Relaxed surfaces of Th3Cd2C (P4132)

Miller indices refer to the conventional cell with roughly a = 8.4 Å. A slab's termination, or an adsorbate's site, needn't be the most stable one. Unless it was free, the lattice is the bulk crystal's, which may come from another functional.

A (111) slab (12 C, 24 Cd and 36 Th atoms), relaxed in r2SCAN with the first 24 atoms held:
72
Lattice="11.829 0 0 5.9145 10.2442 0 0 0 29.3002" pbc="T T F"
Th 1.968 0 12.639
C 8.872 0 12.639
Th 10.845 1.705 12.639
C 1.479 2.561 12.639
C 7.393 7.683 12.639
Th 4.93 8.54 12.639
Th 7.393 1.99 13.447
Th 3.941 2.847 13.447
Th 6.409 5.408 13.447
Cd 9.721 4.632 14.104
Cd 14.786 6.102 14.104
Cd 10.98 9.754 14.104
Cd 11.829 6.829 14.618
C 5.915 3.415 15.054
Th 12.818 3.415 15.054
Th 8.377 7.681 15.054
Th 14.292 9.393 15.054
Cd 0 0 15.49
Cd 2.957 0.727 16.004
Cd 9.721 2.197 16.004
Cd 5.066 7.32 16.004
Th 6.409 1.422 16.661
Th 3.941 3.983 16.661
Th 7.393 4.839 16.661
Th 4.722 1.82 7.88
Th 7.892 3.179 7.88
Th 5.13 5.245 7.88
C 6.89 0.962 8.306
C 3.303 3.797 8.306
C 7.551 5.486 8.306
Th 13.432 5.486 8.598
Th 9.864 6.113 8.598
Th 12.191 8.89 8.598
Cd 10.962 2.971 9.272
Cd 15.604 8.008 9.272
Cd 8.921 9.51 9.272
Cd 0 0 9.763
C 11.829 6.829 10.117
Th 8.52 0.754 10.21
Th 2.307 2.489 10.21
Th 6.917 7.001 10.21
Cd 5.915 3.415 10.675
Cd 5.069 0.502 11.184
Cd 8.859 4.139 11.184
Cd 3.815 5.603 11.184
Th 12.323 4.847 11.805
Th 9.865 7.393 11.805
Th 13.299 8.249 11.805
C 13.346 4.256 17.547
Th 10.867 5.079 17.452
C 8.842 6.803 17.547
Th 13.826 6.872 17.452
Th 10.794 8.538 17.452
C 13.3 9.43 17.547
Th 12.337 2.019 18.289
Th 7.409 8.795 18.289
Th 15.741 9.674 18.289
Cd 3.839 1.261 18.923
Cd 8.817 2.694 18.923
Cd 5.088 6.289 18.923
Cd 5.915 3.415 19.412
Th 14.158 4.489 19.823
Th 8.638 5.983 19.823
Th 12.692 10.017 19.823
C 0 0 19.889
Cd 11.829 6.829 20.326
Cd 11.106 3.899 20.802
Cd 14.729 7.669 20.802
Cd 9.652 8.921 20.802
Th 10.061 0.866 21.291
Th 1.634 1.098 21.291
Th 6.048 8.28 21.291

A (110) slab (8 C, 16 Cd and 24 Th atoms), relaxed in r2SCAN:
48
Lattice="8.3644 0 0 0 11.829 0 0 0 26.4602" pbc="T T F"
Cd 4.82 2.977 8.071
Cd 5.636 5.895 8.071
Th 6.587 9.026 8.092
Th 3.869 11.675 8.092
Cd 6.911 0.738 8.832
Cd 3.545 8.133 8.832
Th 1.588 2.071 9.287
C 1.046 4.436 9.349
Th 0.503 6.801 9.287
Th 1.046 10.35 9.714
Th 7.224 3.869 10.185
Th 3.231 5.003 10.185
C 3.066 0.087 10.25
C 7.39 8.784 10.25
Th 5.228 10.35 10.673
Th 4.529 1.976 11.284
Th 5.926 6.896 11.284
C 5.228 4.436 11.744
Cd 7.794 0.861 11.781
Cd 2.662 8.01 11.781
Cd 1.503 2.979 12.612
Cd 0.588 5.893 12.612
Th 8.02 9.409 12.72
Th 2.436 11.292 12.72
Th 6.618 3.495 13.74
Th 3.838 5.377 13.74
Cd 4.77 8.894 13.848
Cd 5.685 11.807 13.848
Cd 3.612 2.096 14.679
Cd 6.844 6.776 14.679
C 1.046 10.35 14.716
Th 0.347 0.981 15.176
Th 1.744 7.89 15.176
Th 1.046 4.436 15.787
C 7.248 2.87 16.21
C 3.207 6.002 16.21
Th 7.413 9.783 16.276
Th 3.042 10.917 16.276
Th 5.228 4.436 16.746
C 5.228 10.35 17.111
Th 5.77 0.887 17.174
Th 4.685 7.985 17.174
Cd 2.728 2.219 17.628
Cd 7.727 6.653 17.628
Th 8.051 3.112 18.369
Th 2.404 5.76 18.369
Cd 1.453 8.891 18.389
Cd 0.638 11.81 18.389

A (221) slab (16 C, 32 Cd and 48 Th atoms), relaxed in r2SCAN with the first 40 atoms held:
96
Lattice="11.829 0 0 5.9145 17.7436 0 0 0 26.7725" pbc="T T F"
Th 10.845 12.977 11.528
Cd 14.786 17.607 11.74
Th 8.377 3.288 11.759
Cd 9.721 6.48 11.844
Th 7.393 9.201 11.757
Cd 11.829 4.226 11.947
Cd 5.915 0.703 12.037
Th 3.941 8.377 11.99
C 8.872 11.336 11.992
Th 13.797 11.336 11.992
Th 15.771 14.295 11.994
Cd 9.721 16.192 12.141
Th 2.463 1.64 12.225
Cd 2.957 5.066 12.244
Th 7.393 13.471 12.227
Th 10.845 9.696 12.456
Th 6.409 5.913 12.687
C 13.308 8.872 12.689
Cd 10.98 1.552 13.238
C 5.915 15.279 13.386
Th 12.818 15.279 13.386
Cd 5.066 11.263 13.535
C 7.393 3.943 14.083
Th 12.323 6.902 14.085
Th 4.93 3.119 14.316
Cd 8.872 7.749 14.529
Th 8.377 11.174 14.547
Th 7.393 17.087 14.545
Cd 9.721 14.366 14.632
Cd 11.829 12.112 14.735
C 2.957 1.479 14.78
Th 7.883 1.479 14.78
Th 9.856 4.437 14.783
Cd 5.915 8.589 14.825
Th 15.771 16.263 14.778
Cd 3.806 6.334 14.929
Th 1.479 3.613 15.016
Th 14.292 9.526 15.013
Cd 14.786 12.952 15.032
Th 10.845 17.582 15.244
Th 6.924 17.48 7.959
Cd 10.986 13.394 8.248
Th 10.848 5.005 8.804
Th 6.037 8.771 8.767
C 13.249 5.615 9.034
Cd 14.747 9.751 9.037
Cd 15.713 16.41 9.018
Th 7.587 1.543 9.081
Th 2.046 3.317 9.061
Th 14.14 13.09 9.051
Th 3.849 0.273 9.241
C 8.886 3.52 9.198
Th 3.805 6.283 9.217
Cd 9.595 8.201 9.321
Cd 11.847 10.568 9.256
Cd 5.91 14.086 9.252
Th 7.39 5.554 9.363
Cd 8.773 14.905 9.415
Th 8.62 11.368 9.599
Th 10.956 1.796 9.841
C 1.599 0.871 9.917
Th 12.579 15.839 9.935
Cd 5.08 11.432 10.434
Th 12.748 7.534 10.469
Cd 5.065 3.314 10.616
C 5.865 7.301 10.55
C 13.32 13.874 11.159
Th 6.395 16.727 11.365
Th 6.366 13.821 15.492
C 13.284 16.776 15.593
Cd 10.975 9.475 16.129
C 11.791 5.476 16.23
Cd 10.99 1.396 16.317
Th 6.809 5.264 16.26
C 7.315 11.675 16.731
Th 12.556 14.723 16.998
Th 5.034 11.131 17.078
Th 2.702 1.467 17.178
Cd 8.851 15.767 17.273
Th 13.34 7.176 17.361
C 14.867 9.231 17.423
Cd 5.928 2.289 17.534
Cd 3.692 4.587 17.456
Cd 5.965 16.516 17.491
Th 9.737 6.468 17.576
Th 7.97 9.343 17.557
Th 9.462 12.524 17.641
C 11.729 12.69 17.644
Cd 8.826 3.072 17.73
C 7.332 7.106 17.738
Cd 15.698 14.288 17.729
Th 14.191 17.504 17.673
Th 11.964 3.996 18.025
Th 4.932 7.787 17.962
Th 13.276 11.089 17.988
Cd 11.042 17.311 18.537

A (211) slab (12 C, 24 Cd and 36 Th atoms), relaxed in r2SCAN with the first 27 atoms held:
72
Lattice="11.829 0 0 0 14.4876 0 0 0 25.5007" pbc="T T F"
Th 0.494 0.604 10.858
C 1.479 12.677 10.861
Cd 5.066 9.312 11.225
Th 2.463 7.04 11.429
Th 7.393 11.869 11.432
Th 9.856 3.018 11.712
Th 3.941 12.677 11.718
Th 1.479 3.826 11.998
Th 8.377 8.655 12
Cd 10.98 6.383 12.205
Th 6.409 0.604 12.571
C 7.393 3.018 12.569
Cd 0 9.312 12.695
Th 4.93 3.826 12.854
Cd 9.721 14.141 12.932
Cd 2.957 1.04 13.422
C 2.957 5.433 13.422
Th 7.883 5.433 13.422
Cd 2.957 9.826 13.422
Th 0.989 12.677 13.422
C 5.915 12.677 13.422
Cd 9.721 11.212 13.912
Th 4.93 7.04 13.99
Cd 0 1.554 14.149
C 7.393 7.847 14.276
Th 6.409 10.262 14.273
Cd 10.98 4.483 14.639
Cd 10.92 14.147 7.984
Th 8.534 11.703 8.067
Th 1.636 2.48 8.364
Th 10.093 2.794 8.421
Th 3.59 7.789 8.39
Th 2.121 13.128 8.656
Th 7.34 8.832 8.768
Cd 5.004 11.172 8.784
Th 0.436 5.547 9.113
C 1.41 7.901 9.063
Th 10.894 8.739 9.183
Cd 5.859 14.08 9.367
Cd 3.798 4.651 9.491
Cd 8.95 5.951 9.937
C 8.849 10.262 9.925
Cd 8.755 0.18 10.005
C 11.822 3.041 9.996
Th 6.886 3.295 10.208
Th 1.955 10.223 10.224
Cd 3.84 1.536 10.521
Th 10.839 11.858 10.533
Cd 5.902 6.447 10.685
Th 1.422 7.054 14.568
Th 8.239 2.34 14.902
Th 9.843 8.095 15.226
Th 4.037 12.722 15.194
Th 7.453 13.536 15.487
Cd 4.985 1.546 15.587
Th 2.429 3.896 15.589
C 1.445 12.716 15.884
Cd 5.873 4.456 16.102
Cd 3.963 9.265 16.326
Th 10.735 13.419 16.279
C 9.129 0.65 16.358
C 0.153 8.022 16.4
Th 0.857 10.293 16.418
Th 1.905 0.407 16.573
Th 6.959 7.589 16.628
Cd 8.947 5.048 16.747
Cd 8.868 10.692 16.885
Cd 3.757 6.46 17.095
C 0.783 3.668 17.263
Th 10.782 2.275 17.397
Cd 5.996 11.107 17.365
Th 0.293 5.927 17.599

A (310) slab (16 C, 32 Cd and 48 Th atoms), relaxed in r2SCAN:
96
Lattice="8.3644 0 0 0 26.4505 0 0 0 26.3962" pbc="T T F"
Cd 5.812 23.014 8.093
Th 6.204 3.823 8.412
Th 7.93 13.435 8.644
C 5.577 1.648 8.65
Th 0.689 7.305 8.7
Th 7.067 20.014 8.911
C 6.981 6.101 9.012
Cd 6.94 10.162 9.044
Th 6.714 26.174 9.039
Cd 7.816 16.7 9.124
Cd 4.81 12.233 9.224
Th 2.423 14.704 9.153
Th 4.975 7.403 9.272
Th 4.53 17.939 9.255
Cd 2.778 4.645 9.369
Th 3.351 21.038 9.369
Cd 3.603 24.435 9.503
Cd 0.658 2.501 9.574
C 2.686 8.415 9.747
Th 1.878 10.7 9.651
Th 0.478 23.269 9.777
Th 3.82 1.472 10.137
Cd 5.632 14.943 10.405
C 1.04 13.224 10.462
C 5.214 19.853 10.525
Cd 1.523 18.224 10.59
Th 7.78 5.395 11.237
Th 6.04 22.212 11.229
C 7.433 24.581 11.195
Th 1.158 26.114 11.378
Cd 6.851 2.089 11.611
Cd 7.718 8.708 11.576
Cd 4.714 4.347 11.704
Th 2.397 6.965 11.743
Th 7.41 12.073 11.702
Th 4.42 9.898 11.867
Th 6.706 18.154 11.941
Cd 0.66 20.784 11.939
Th 3.071 12.938 12.018
Th 0.4 15.239 12.13
Cd 3.584 16.407 12.104
Cd 2.763 22.989 12.159
Th 5.223 25.524 12.165
C 3.17 0.684 12.568
Th 1.733 2.906 12.691
Th 3.843 19.734 12.724
Cd 5.574 7.025 13.098
C 1.09 5.334 13.222
C 5.272 11.859 13.174
Cd 1.392 10.168 13.298
Th 5.915 14.287 13.705
Th 8.025 23.909 13.672
C 7.352 16.509 13.828
Th 1.041 18.119 14.232
Cd 6.945 20.654 14.237
Cd 7.767 0.786 14.292
Th 4.583 1.954 14.266
Th 7.253 4.255 14.378
Th 0.238 7.295 14.529
Cd 4.842 22.86 14.457
Th 2.523 25.489 14.455
Th 3.227 5.12 14.694
Th 6.579 10.228 14.654
Cd 0.532 12.846 14.692
Cd 3.535 8.485 14.82
Cd 2.669 15.104 14.785
Th 5.34 17.529 15.018
Th 3.598 11.797 15.159
C 3.25 19.062 15.201
Th 1.858 21.431 15.168
Cd 5.706 25.42 15.806
C 5.222 3.968 15.934
C 1.032 23.79 15.871
Cd 1.45 2.25 15.991
Th 8.002 15.721 16.259
C 6.868 8.778 16.649
Th 4.66 20.374 16.619
Th 6.06 6.493 16.745
Cd 4.84 14.692 16.823
Cd 7.785 19.209 16.893
Cd 6.96 12.548 17.027
Th 7.533 22.606 17.027
Th 0.793 9.79 17.125
Th 0.348 25.704 17.142
Th 6.605 2.488 17.243
Cd 0.628 4.96 17.172
Cd 3.633 0.493 17.273
Cd 2.758 7.031 17.352
C 2.799 11.092 17.384
Th 2.532 17.469 17.357
Th 2.885 23.63 17.485
Th 4.872 9.887 17.696
C 1.395 15.545 17.746
Th 3.748 3.758 17.752
Th 2.022 13.37 17.984
Cd 1.63 20.629 18.304

A (210) slab (12 C, 24 Cd and 36 Th atoms), relaxed in r2SCAN:
72
Lattice="8.3644 0 0 0 18.7034 0 0 0 26.5322" pbc="T T F"
Th 3.132 3.405 8.011
Th 4.682 0.48 8.134
Th 7.963 14.4 8.088
Cd 7.942 17.698 8.137
Th 2.461 15.755 8.406
Cd 4.831 13.324 8.805
C 5.016 2.588 9.035
Th 0.694 8.306 8.999
Cd 6.949 11.2 8.957
Th 6.229 4.792 9.268
Cd 1.628 0.756 9.399
C 6.974 7.118 9.456
Th 4.985 8.441 9.507
Th 1.908 11.804 9.485
Cd 5.662 16.205 9.586
C 2.704 9.534 9.844
C 1.086 14.449 9.905
Cd 2.805 5.762 10.133
Cd 0.714 3.571 10.401
Th 6.733 0.906 10.566
Cd 3.635 17.913 11.064
Th 7.444 13.513 11.287
Th 0.426 16.697 11.257
Th 3.913 2.75 11.409
Th 3.123 14.434 11.483
Cd 7.754 10.143 11.655
Th 4.492 11.392 11.746
Th 7.841 6.799 11.782
Th 2.436 8.477 12.065
Cd 4.749 5.872 12.42
Cd 6.92 3.625 12.635
C 7.323 18.3 12.667
Th 1.08 1.13 12.805
C 5.297 13.536 12.776
Th 5.945 16.041 12.975
Cd 1.451 11.859 13.136
Cd 5.634 8.715 13.396
Th 1.763 4.532 13.557
Th 5.262 0.74 13.727
C 1.115 7.038 13.756
C 3.141 2.274 13.866
Cd 2.738 16.949 13.897
Cd 0.566 14.701 14.112
Th 6.619 12.096 14.468
Th 0.309 9.182 14.786
Th 3.659 13.775 14.751
Cd 3.572 10.43 14.877
Th 7.305 6.139 15.049
Th 8.095 17.824 15.123
Th 3.261 7.061 15.245
Th 4.608 3.877 15.275
Cd 7.817 2.66 15.469
Th 2.55 0.965 15.966
Cd 4.896 17.002 16.131
Cd 6.988 14.811 16.399
C 5.268 6.124 16.627
C 6.887 11.04 16.688
Cd 1.48 4.368 16.946
Th 6.09 8.77 17.048
Th 0.803 12.132 17.025
Cd 5.81 1.115 17.133
C 2.792 13.455 17.076
Th 2.047 15.781 17.265
Th 4.877 12.267 17.534
C 0.834 17.986 17.498
Cd 2.767 9.374 17.575
Cd 0.649 7.25 17.727
Th 6.643 4.818 18.126
Th 0.499 1.39 18.399
Cd 3.759 2.876 18.395
Th 3.781 6.173 18.444
Th 7.314 17.169 18.521

A (111) slab (24 C, 48 Cd and 72 Th atoms), relaxed in r2SCAN:
144
Lattice="11.829 0 0 0 20.4885 0 0 0 30.1076" pbc="T T F"
Th 0.827 5.017 7.83
Th 9.87 7.054 7.805
Th 1.2 8.444 7.894
C 10.826 9.26 8.236
C 10.272 4.757 8.295
C 2.642 6.482 8.291
Th 7.948 4.179 8.593
Th 4.327 4.813 8.558
Th 11.447 11.558 8.554
Th 5.769 1.539 8.842
Th 1.663 14.505 8.842
Th 10.132 14.778 8.815
Cd 2.191 2.228 9.225
Cd 2.915 11.038 9.228
Cd 6.798 7.281 9.251
Cd 0.705 17.571 9.326
Cd 8.894 0.794 9.37
Cd 8.033 12.362 9.359
Cd 11.795 0.001 9.786
Cd 5.95 10.235 9.78
C 5.968 3.452 10.13
Th 10.892 3.263 10.191
Th 3.633 7.794 10.206
Th 9.274 9.428 10.192
C 11.739 13.678 10.178
Th 4.999 13.389 10.323
Th 9.466 18.118 10.289
Th 3.152 19.709 10.317
Cd 0.008 6.822 10.657
Cd 5.895 17.074 10.719
Cd 2.124 4.647 11.157
Cd 8.901 6.108 11.18
Cd 0.855 9.746 11.171
Cd 7.971 14.921 11.2
Cd 2.982 16.355 11.174
Cd 6.709 19.967 11.177
Th 2.004 13.094 11.742
Th 4.42 1.975 11.762
Th 7.888 2.875 11.847
Th 5.428 5.407 11.785
Th 10.36 12.199 11.83
Th 11.334 15.665 11.867
C 10.322 17.896 12.536
C 2.957 0 12.555
Th 1.003 1.714 12.642
C 10.335 2.609 12.643
C 4.417 7.641 12.63
Th 6.905 8.522 12.645
Th 3.946 10.259 12.611
C 4.454 12.813 12.573
Th 9.826 0.045 12.693
C 8.906 10.218 12.661
Th 6.952 11.958 12.724
Th 0.936 18.756 12.695
Th 11.366 4.827 13.436
Th 1.995 7.416 13.438
Th 10.345 8.236 13.435
Th 7.853 17.683 13.448
Th 5.451 15.089 13.47
Th 4.388 18.468 13.459
Cd 6.739 0.496 14.095
Cd 2.977 4.126 14.106
Cd 8.027 5.604 14.11
Cd 0.864 10.753 14.089
Cd 8.898 14.395 14.11
Cd 2.095 15.839 14.112
Cd 5.893 3.419 14.618
Cd 0.027 13.643 14.617
Th 3.483 12.836 15.045
Th 3.483 0.823 15.063
Th 9.383 2.583 15.054
C 0.02 6.829 15.054
Th 4.923 6.829 15.054
Th 9.383 11.076 15.053
C 5.92 17.074 15.054
Th 10.763 17.074 15.054
Cd 0.027 0.016 15.491
Cd 5.893 10.24 15.49
Cd 0.864 2.906 16.019
Cd 8.027 8.054 15.997
Cd 2.977 9.533 16.002
Cd 6.739 13.163 16.012
Cd 2.095 18.308 15.995
Cd 8.898 19.752 15.998
Th 4.388 15.679 16.649
Th 5.451 19.058 16.638
Th 10.345 5.423 16.672
Th 1.995 6.243 16.67
Th 11.366 8.832 16.671
Th 7.853 16.464 16.659
Th 6.952 1.701 17.384
C 8.906 3.441 17.447
Th 9.826 13.614 17.414
Th 0.936 15.392 17.413
C 4.454 0.846 17.535
Th 3.946 3.4 17.497
Th 6.905 5.137 17.463
C 4.417 6.018 17.477
C 10.335 11.05 17.465
Th 1.003 11.945 17.465
C 2.957 13.659 17.552
C 10.322 16.252 17.572
Th 11.334 18.482 18.24
Th 10.36 1.46 18.278
Th 5.428 8.252 18.322
Th 7.888 10.784 18.26
Th 4.42 11.684 18.346
Th 2.004 0.565 18.366
Cd 0.855 3.913 18.936
Cd 8.901 7.551 18.927
Cd 6.709 14.181 18.931
Cd 2.982 17.792 18.933
Cd 7.971 19.227 18.907
Cd 2.124 9.012 18.95
Cd 5.895 17.073 19.389
Cd 0.008 6.837 19.451
Th 4.999 0.27 19.785
Th 3.152 14.439 19.791
Th 9.466 16.03 19.819
Th 9.274 4.231 19.915
Th 3.633 5.865 19.902
Th 10.892 10.396 19.916
C 11.739 20.469 19.929
C 5.968 10.207 19.977
Cd 5.95 3.424 20.328
Cd 11.795 13.658 20.321
Cd 8.033 1.297 20.749
Cd 8.894 12.865 20.737
Cd 0.705 16.576 20.782
Cd 2.915 2.621 20.88
Cd 6.798 6.378 20.857
Cd 2.191 11.431 20.883
Th 5.769 12.12 21.266
Th 10.132 19.369 21.293
Th 1.663 19.642 21.265
Th 4.327 8.846 21.549
Th 7.948 9.48 21.515
Th 11.447 2.101 21.554
C 2.642 7.177 21.817
C 10.272 8.902 21.812
C 10.826 4.399 21.872
Th 1.2 5.215 22.214
Th 9.87 6.605 22.303
Th 0.827 8.642 22.278
